Relaxed structures: Fm-3m BaO(100) on P63/mmc MoSe2(0001)

3 cells of BaO(100) on 5 of MoSe2(0001), with [001] along [1-100]; the film is strained by +3.9% and +0.0% in the plane and −1.0% along its normal. The learned potential PET-MAD placed the film on the substrate, for up to three pairs of terminations. DFT then relaxed up to 6 Å on each side of the interface, with the rest of the substrate held and the rest of the film rigid, and the same atoms of each slab alone.

The interface (21 Ba, 20 Mo, 21 O and 40 Se atoms), relaxed in r2SCAN+rVV10:
102
Lattice="0 5.733 0 -8.2749 -2.8665 0 0 0 56" pbc="T T F"
Se -6.615 -1.911 6.667
Se -8.27 0.955 6.667
Se -4.96 0.955 6.667
Se -1.65 0.955 6.667
Se -3.305 3.822 6.667
Mo -8.272 -0.956 8.322
Mo -4.962 -0.956 8.322
Mo -6.617 1.91 8.322
Mo -3.307 1.91 8.322
Mo -1.652 4.777 8.322
Se -6.617 -1.912 9.971
Se -8.273 0.954 9.971
Se -4.963 0.954 9.971
Se -1.653 0.954 9.971
Se -3.308 3.821 9.971
Se -4.965 -0.956 13.256
Se -6.62 1.911 13.256
Se -3.31 1.911 13.256
Se 0 1.911 13.256
Se -1.655 4.777 13.256
Mo -6.62 -1.911 14.915
Mo -4.965 0.956 14.915
Mo -1.655 0.956 14.915
Mo -3.31 3.822 14.915
Mo 0 3.822 14.915
Se -4.965 -0.956 16.574
Se -6.62 1.911 16.574
Se -3.31 1.911 16.574
Se 0 1.911 16.574
Se -1.655 4.777 16.574
Se -6.62 -1.911 19.819
Se -4.965 0.956 19.819
Se -1.655 0.956 19.819
Se -3.31 3.822 19.819
Se 0 3.822 19.819
Mo -4.965 -0.956 21.478
Mo -6.62 1.911 21.478
Mo -3.31 1.911 21.478
Mo 0 1.911 21.478
Mo -1.655 4.777 21.478
Se -6.62 -1.911 23.137
Se -4.965 0.956 23.137
Se -1.655 0.956 23.137
Se -3.31 3.822 23.137
Se 0 3.822 23.137
Se -8.269 -0.962 26.395
Se -4.965 -0.962 26.398
Se -6.616 1.904 26.401
Se -3.309 1.904 26.393
Se -1.652 4.769 26.392
Mo -1.652 0.95 28.047
Mo -3.309 3.815 28.05
Mo -6.619 -1.917 28.057
Mo -4.959 0.948 28.057
Mo 0.001 3.814 28.054
Se -4.96 -0.97 29.716
Se -6.617 1.893 29.712
Se -3.296 1.911 29.712
Se -0.006 1.903 29.716
Se -1.658 4.783 29.706
Ba -6.901 -2.316 32.928
Ba -4.147 0.536 32.933
Ba -1.385 3.387 32.941
O -6.901 0.335 33.088
O -1.385 0.354 33.088
O -4.145 3.209 33.087
O -6.903 -2.389 35.584
Ba -6.901 0.528 35.639
O -4.144 0.478 35.583
Ba -1.385 0.519 35.639
O -1.386 3.346 35.583
Ba -4.147 3.39 35.639
Ba -6.902 -2.371 38.375
O -6.902 0.496 38.375
Ba -4.143 0.496 38.375
O -1.385 0.496 38.375
O -4.143 3.362 38.375
Ba -1.385 3.362 38.375
O -6.902 -2.371 41.106
Ba -6.902 0.496 41.106
O -4.143 0.496 41.106
Ba -1.385 0.496 41.106
Ba -4.143 3.362 41.106
O -1.385 3.362 41.106
Ba -6.902 -2.371 43.838
O -6.902 0.496 43.838
Ba -4.143 0.496 43.838
O -1.385 0.496 43.838
O -4.143 3.362 43.838
Ba -1.385 3.362 43.838
O -6.912 -2.377 46.644
Ba -6.9 0.501 46.586
O -4.154 0.489 46.644
Ba -1.384 0.501 46.586
Ba -4.142 3.367 46.586
O -1.395 3.356 46.644
O -6.907 0.473 49.151
O -1.39 0.473 49.151
O -4.148 3.339 49.151
Ba -6.904 -2.373 49.273
Ba -4.145 0.494 49.273
Ba -1.387 3.36 49.273

The strained slab of Fm-3m BaO(100) alone (21 Ba and 21 O atoms), relaxed in r2SCAN+rVV10:
42
Lattice="0 5.733 0 -8.2749 -2.8665 0 0 0 30.24" pbc="T T F"
Ba -6.903 -2.334 6.97
Ba -4.146 0.532 6.971
Ba -1.386 3.398 6.97
O -6.905 0.292 7.093
O -1.387 0.293 7.093
O -4.146 3.159 7.093
O -4.144 0.468 9.586
O -6.903 3.334 9.587
O -1.386 3.335 9.585
Ba -6.904 0.525 9.653
Ba -1.387 0.525 9.652
Ba -4.144 3.391 9.653
Ba -6.901 -2.377 12.395
O -6.901 0.49 12.395
Ba -4.143 0.49 12.395
O -1.385 0.489 12.395
O -4.143 3.356 12.395
Ba -1.385 3.356 12.395
O -6.901 -2.377 15.127
Ba -6.901 0.49 15.127
O -4.143 0.49 15.127
Ba -1.385 0.489 15.127
Ba -4.143 3.356 15.127
O -1.385 3.356 15.127
Ba -6.901 -2.377 17.858
O -6.901 0.49 17.858
Ba -4.143 0.49 17.858
O -1.385 0.489 17.858
O -4.143 3.356 17.858
Ba -1.385 3.356 17.858
Ba -6.9 0.494 20.606
Ba -1.383 0.494 20.606
Ba -4.142 3.361 20.606
O -6.911 -2.384 20.664
O -4.153 0.483 20.664
O -1.395 3.349 20.664
O -6.906 0.466 23.171
O -1.389 0.466 23.171
O -4.148 3.333 23.171
Ba -6.903 -2.379 23.293
Ba -4.145 0.487 23.293
Ba -1.386 3.354 23.293
